Relaxed structures from a DFT study of gaseous GaMe(CF3); name: methyl(trifluoromethyl)gallium

They can include metastable forms and fragments. An ion may have rearranged or come apart. Learned potentials proposed many of the starting structures.

The neutral form of GaMe(CF3) (2 C, 3 F, 1 Ga and 3 H atoms, doublet), relaxed in ωB97X-D3(BJ):
9
pbc="F F F"
Ga -0.405 -1.102 -0.021
C 0.085 -0.2 -1.715
H -0.55 0.685 -1.825
H -0.029 -0.839 -2.589
H 1.124 0.134 -1.638
F 1.203 0.326 1.844
C -0.124 0.089 1.648
F -0.707 1.308 1.482
F -0.598 -0.401 2.814

The cation of GaMe(CF3) (2 C, 3 F, 1 Ga and 3 H atoms, charge +1, singlet), relaxed in ωB97X-D3(BJ):
9
pbc="F F F"
Ga 0.005 -0.006 -0.08
C 0.092 -0.215 -1.974
H -0.411 0.631 -2.449
H -0.405 -1.148 -2.252
H 1.14 -0.246 -2.281
F 1.137 0.381 2.416
C -0.09 0.211 1.927
F -0.836 1.272 2.227
F -0.633 -0.879 2.466

The anion of GaMe(CF3) (2 C, 3 F, 1 Ga and 3 H atoms, charge -1, singlet), relaxed in ωB97X-D3(BJ):
9
pbc="F F F"
Ga 0.377 -1.303 -0.782
C -1.464 -0.481 -0.294
H -1.571 -0.417 0.797
H -2.298 -1.072 -0.689
H -1.547 0.543 -0.684
F 1.072 0.554 1.543
C 1.422 0.342 0.217
F 1.206 1.579 -0.376
F 2.802 0.256 0.269
